Relaxed crystal structures

Lu6V5SiO24 (I-4m2), relaxed in r2SCAN+U:
{"group": "I-4m2", "cell": {"a": 6.995, "c": 18.602}, "sites": [["Si", "2a", 0, 0, 0], ["V", "4e", 0, 0, 0.3332], ["V", "2d", 0, 0.5, 0.75], ["V", "4f", 0, 0.5, 0.0832], ["Lu", "4e", 0, 0, 0.1647], ["Lu", "2b", 0, 0, 0.5], ["Lu", "2c", 0, 0.5, 0.25], ["Lu", "4f", 0, 0.5, 0.582], ["O", "8i", 0.1805, 0, 0.0555], ["O", "8i", 0.1874, 0, 0.392], ["O", "8i", 0.1875, 0, 0.7251], ["O", "8i", 0.313, 0, 0.191], ["O", "8i", 0.3127, 0, 0.5248], ["O", "8i", 0.3129, 0, 0.8581]]}

Mg2VO5 (Pnnm), relaxed in r2SCAN+U:
{"group": "Pnnm", "cell": {"a": 8.374, "b": 8.314, "c": 6.133}, "sites": [["Mg", "4e", 0, 0, 0.2504], ["Mg", "4g", 0.1451, 0.3764, 0], ["V", "4g", 0.2547, 0.2587, 0.5], ["O", "4g", 0.0824, 0.1487, 0.5], ["O", "4g", 0.403, 0.1178, 0.5], ["O", "8h", 0.2779, 0.3765, 0.2713], ["O", "4g", 0.0807, 0.1446, 0]]}

Ca5V3O12(OH) (P63), relaxed in r2SCAN+U:
{"group": "P6_3", "cell": {"a": 9.868, "c": 6.883}, "sites": [["Ca", "2b", "1/3", "2/3", 0.003], ["Ca", "2b", "1/3", "2/3", 0.4974], ["Ca", "6c", 0.2529, 0.0132, 0.2504], ["V", "6c", 0.4035, 0.3732, 0.2496], ["O", "6c", 0.3352, 0.5004, 0.2489], ["O", "6c", 0.6055, 0.4689, 0.2521], ["O", "6c", 0.3423, 0.2522, 0.0531], ["O", "6c", 0.3364, 0.2496, 0.444], ["O", "2a", 0, 0, 0.2199], ["H", "2a", 0, 0, 0.0792]]}

Ca5V3O13 (P63/m), relaxed in r2SCANh:
{"group": "P6_3/m", "cell": {"a": 9.861, "c": 6.865}, "sites": [["Ca", "4f", "1/3", "2/3", 0.0029], ["Ca", "6h", 0.2539, 0.0139, 0.25], ["V", "6h", 0.4039, 0.3736, 0.25], ["O", "6h", 0.3365, 0.5008, 0.25], ["O", "6h", 0.6052, 0.4685, 0.25], ["O", "12i", 0.3399, 0.252, 0.055], ["O", "2a", 0, 0, 0.25]]}

Lu6FeV5O24 (I-4m2), relaxed in r2SCAN+U:
{"group": "I-4m2", "cell": {"a": 7.002, "c": 18.703}, "sites": [["Fe", "2a", 0, 0, 0], ["V", "4e", 0, 0, 0.3338], ["V", "2d", 0, 0.5, 0.75], ["V", "4f", 0, 0.5, 0.0838], ["Lu", "4e", 0, 0, 0.1672], ["Lu", "2b", 0, 0, 0.5], ["Lu", "2c", 0, 0.5, 0.25], ["Lu", "4f", 0, 0.5, 0.5824], ["O", "8i", 0.1787, 0, 0.0624], ["O", "8i", 0.1873, 0, 0.3923], ["O", "8i", 0.1871, 0, 0.7245], ["O", "8i", 0.3137, 0, 0.1912], ["O", "8i", 0.3137, 0, 0.5247], ["O", "8i", 0.314, 0, 0.8576]]}

Lu6CoV5O24 (F222), relaxed in r2SCAN+U:
{"group": "F222", "cell": {"a": 9.861, "b": 9.957, "c": 18.672}, "sites": [["Lu", "4a", 0, 0, 0], ["Lu", "4c", 0.25, 0.25, 0.25], ["Lu", "8g", 0, 0, 0.3334], ["Lu", "8h", 0.25, 0.25, 0.5825], ["Co", "4b", 0, 0, 0.5], ["V", "4d", 0.25, 0.25, 0.75], ["V", "8g", 0, 0, 0.1665], ["V", "8h", 0.25, 0.25, 0.0836], ["O", "16k", 0.0818, 0.1006, 0.5615], ["O", "16k", 0.0929, 0.0941, 0.2249], ["O", "16k", 0.0953, 0.0919, 0.8921], ["O", "16k", 0.1569, 0.1566, 0.6913], ["O", "16k", 0.1576, 0.156, 0.0246], ["O", "16k", 0.1579, 0.156, 0.3577]]}

Lu6CoV5O24 (Imm2), relaxed in r2SCAN+U:
{"group": "Imm2", "cell": {"a": 6.996, "b": 7.031, "c": 19.038}, "sites": [["Co", "2a", 0, 0, 0.9798], ["V", "2a", 0, 0, 0.338], ["V", "2a", 0, 0, 0.6666], ["V", "2b", 0, 0.5, 0.0877], ["V", "2b", 0, 0.5, 0.4177], ["V", "2b", 0, 0.5, 0.7449], ["Lu", "2a", 0, 0, 0.178], ["Lu", "2a", 0, 0, 0.5026], ["Lu", "2a", 0, 0, 0.8296], ["Lu", "2b", 0, 0.5, 0.2513], ["Lu", "2b", 0, 0.5, 0.5853], ["Lu", "2b", 0, 0.5, 0.9173], ["O", "4c", 0.1101, 0, 0.0695], ["O", "4d", 0, 0.1969, 0.9254], ["O", "4c", 0.1862, 0, 0.3952], ["O", "4d", 0, 0.1876, 0.6088], ["O", "4c", 0.187, 0, 0.7241], ["O", "4d", 0, 0.1864, 0.2798], ["O", "4c", 0.3163, 0, 0.184], ["O", "4d", 0, 0.3127, 0.7994], ["O", "4c", 0.3131, 0, 0.529], ["O", "4d", 0, 0.3174, 0.4789], ["O", "4c", 0.3161, 0, 0.8592], ["O", "4d", 0, 0.3169, 0.1471]]}

Lu6CoV5O24 (I-4), relaxed in r2SCAN+U:
{"group": "I-4", "cell": {"a": 4.98, "c": 32.874}, "sites": [["Co", "2a", 0, 0, 0], ["V", "4e", 0, 0, 0.3334], ["V", "2d", 0, 0.5, 0.75], ["V", "4f", 0, 0.5, 0.0837], ["Lu", "4e", 0, 0, 0.1665], ["Lu", "2b", 0, 0, 0.5], ["Lu", "2c", 0, 0.5, 0.25], ["Lu", "4f", 0, 0.5, 0.5828], ["O", "8g", 0.2656, 0.1543, 0.0253], ["O", "8g", 0.2547, 0.1513, 0.3606], ["O", "8g", 0.256, 0.1509, 0.6937], ["O", "8g", 0.7442, 0.3508, 0.0568], ["O", "8g", 0.741, 0.348, 0.3899], ["O", "8g", 0.7444, 0.3493, 0.7229]]}
